Relaxed structures from a DFT study of gaseous ZrO2; name: zirconium dioxide

They can include metastable forms and fragments. An ion may have rearranged or come apart. Learned potentials proposed many of the starting structures.

The neutral form of ZrO2 (2 O and 1 Zr atoms, singlet), relaxed in ωB97X-D3(BJ):
3
pbc="F F F"
Zr -0.419 0.389 -0.363
O -0.593 -1.347 -0.128
O 1.012 0.958 0.491

The cation of ZrO2 (2 O and 1 Zr atoms, charge +1, doublet), relaxed in ωB97X-D3(BJ):
3
pbc="F F F"
Zr -0.376 0.668 -0.052
O 1.449 0.167 -0.225
O -1.073 -0.835 0.276

The anion of ZrO2 (2 O and 1 Zr atoms, charge -1, doublet), relaxed in ωB97X-D3(BJ):
3
pbc="F F F"
Zr -0.396 0.417 -0.356
O -0.701 -1.344 -0.152
O 1.097 0.927 0.509
